Relaxed crystal structures

HfZr3O8 (P-1), relaxed in r2SCAN:
{"group": "P-1", "cell": {"a": 5.142, "b": 5.314, "c": 10.433, "alpha": 89.92, "beta": 89.93, "gamma": 80.59}, "sites": [["Hf", "2i", 0.2229, 0.209, 0.2292], ["Zr", "2i", 0.2233, 0.209, 0.7293], ["Zr", "2i", 0.2246, 0.7097, 0.021], ["Zr", "2i", 0.2241, 0.7096, 0.5214], ["O", "2i", 0.0487, 0.977, 0.8783], ["O", "2i", 0.0494, 0.4794, 0.8707], ["O", "2i", 0.0523, 0.9801, 0.378], ["O", "2i", 0.0528, 0.4776, 0.3704], ["O", "2i", 0.4284, 0.3417, 0.5819], ["O", "2i", 0.4295, 0.3429, 0.0832], ["O", "2i", 0.4297, 0.8452, 0.1677], ["O", "2i", 0.4314, 0.8409, 0.6679]]}

ThHfO4 (P-4m2), relaxed in r2SCAN:
{"group": "P-4m2", "cell": {"a": 3.759, "c": 5.391}, "sites": [["Hf", "1a", 0, 0, 0], ["Th", "1c", 0.5, 0.5, 0.5], ["O", "2g", 0, 0.5, 0.213], ["O", "2g", 0, 0.5, 0.7532]]}

CaPa2HfO8 (P-42m), relaxed in r2SCAN:
{"group": "P-42m", "cell": {"a": 5.339, "c": 5.291}, "sites": [["Hf", "1a", 0, 0, 0], ["Ca", "1d", 0.5, 0.5, 0], ["Pa", "2f", 0.5, 0, 0.5], ["O", "4n", 0.2192, 0.2192, 0.2305], ["O", "4n", 0.2651, 0.2651, 0.7175]]}

CaThPa2O8 (P4/mmm), relaxed in r2SCAN:
{"group": "P4/mmm", "cell": {"a": 5.402, "c": 5.498}, "sites": [["Ca", "1a", 0, 0, 0], ["Th", "1c", 0.5, 0.5, 0], ["Pa", "2e", 0, 0.5, 0.5], ["O", "8r", 0.2522, 0.2522, 0.2661]]}

HfO2 (R-3), relaxed in r2SCAN:
{"group": "R-3", "cell": {"a": 9.457, "c": 8.621}, "sites": [["Hf", "18f", 0.1308, 0.4101, 0.0039], ["O", "18f", 0.2363, 0.0336, 0.1039], ["O", "18f", 0.1662, 0.4594, 0.2779]]}

Lu2Hf3Ta2O14 (C2/m), relaxed in r2SCAN:
{"group": "C2/m", "cell": {"a": 12.802, "b": 7.339, "c": 7.252, "beta": 126.36}, "sites": [["Lu", "4f", 0.25, 0.25, 0.5], ["Hf", "2c", 0, 0, 0.5], ["Hf", "2d", 0, 0.5, 0.5], ["Hf", "2b", 0, 0.5, 0], ["Ta", "4e", 0.25, 0.25, 0], ["O", "4i", 0.1286, 0, 0.4255], ["O", "4i", 0.1824, 0, 0.9264], ["O", "8j", 0.1378, 0.3028, 0.0943], ["O", "4i", 0.0968, 0.5, 0.3551], ["O", "8j", 0.8853, 0.278, 0.3306]]}

Y3Pa3Hf2O16 (C222), relaxed in r2SCAN:
{"group": "C222", "cell": {"a": 10.684, "b": 10.644, "c": 5.309}, "sites": [["Y", "2d", 0, 0, 0.5], ["Pa", "2c", 0.5, 0, 0.5], ["Hf", "4e", 0.2402, 0, 0], ["Y", "4g", 0, 0.2483, 0], ["Pa", "4k", 0.25, 0.25, 0.5103], ["O", "8l", 0.1417, 0.1145, 0.2321], ["O", "8l", 0.1227, 0.1351, 0.7365], ["O", "8l", 0.3873, 0.1382, 0.2906], ["O", "8l", 0.3637, 0.1067, 0.7806]]}

HfTiO4 (R3), relaxed in r2SCAN:
{"group": "R3", "cell": {"a": 8.746, "c": 9.669}, "sites": [["Hf", "9b", 0.117, 0.3995, 0.0039], ["Ti", "9b", 0.8822, 0.5845, 1.0581], ["O", "9b", 0.2322, 0.0335, 0.1332], ["O", "9b", 0.7687, 0.9943, 0.9197], ["O", "9b", 0.1784, 0.4816, 0.3319], ["O", "9b", 0.8292, 0.532, 0.7334]]}

Hf5TiO12 (P1), relaxed in r2SCAN:
{"group": "P1", "cell": {"a": 6.476, "b": 6.224, "c": 5.924, "alpha": 101.44, "beta": 97.59, "gamma": 104.13}, "sites": [["Ti", "1a", 0.151, 0.2415, 0.5622], ["Hf", "1a", 0.6051, 0.1368, 0.2801], ["Hf", "1a", 0.2915, 0.5837, 0.1347], ["Hf", "1a", 0.8343, 0.7192, 0.4021], ["Hf", "1a", 0.3969, 0.8581, 0.7204], ["Hf", "1a", 0.7021, 0.4143, 0.8595], ["O", "1a", 0.3272, 0.9015, 0.072], ["O", "1a", 0.1085, 0.3402, 0.8504], ["O", "1a", 0.9012, 0.068, 0.3429], ["O", "1a", 0.6665, 0.104, 0.9302], ["O", "1a", 0.9529, 0.6111, 0.122], ["O", "1a", 0.0989, 0.8974, 0.6329], ["O", "1a", 0.5131, 0.628, 0.8658], ["O", "1a", 0.7995, 0.4495, 0.5563], ["O", "1a", 0.5584, 0.8276, 0.427], ["O", "1a", 0.5412, 0.4177, 0.1764], ["O", "1a", 0.2266, 0.5073, 0.4503], ["O", "1a", 0.4286, 0.1794, 0.574]]}

HfO2 (R-3), relaxed in SCAN:
{"group": "R-3", "cell": {"a": 9.429, "c": 8.611}, "sites": [["Hf", "18f", 0.1309, 0.4103, 0.0036], ["O", "18f", 0.2359, 0.0333, 0.1041], ["O", "18f", 0.1665, 0.4598, 0.2781]]}
